Relaxed crystal structures

Y3Ti2N4 (C2/m), relaxed in r2SCAN:
{"group": "C2/m", "cell": {"a": 11.267, "b": 3.33, "c": 8.295, "beta": 125.18}, "sites": [["Y", "2a", 0, 0, 0], ["Y", "4i", 0.1795, 0, 0.7761], ["Ti", "4i", 0.378, 0, 0.6189], ["N", "4i", 0.2092, 0, 0.3241], ["N", "4i", 0.4144, 0, 0.1199]]}
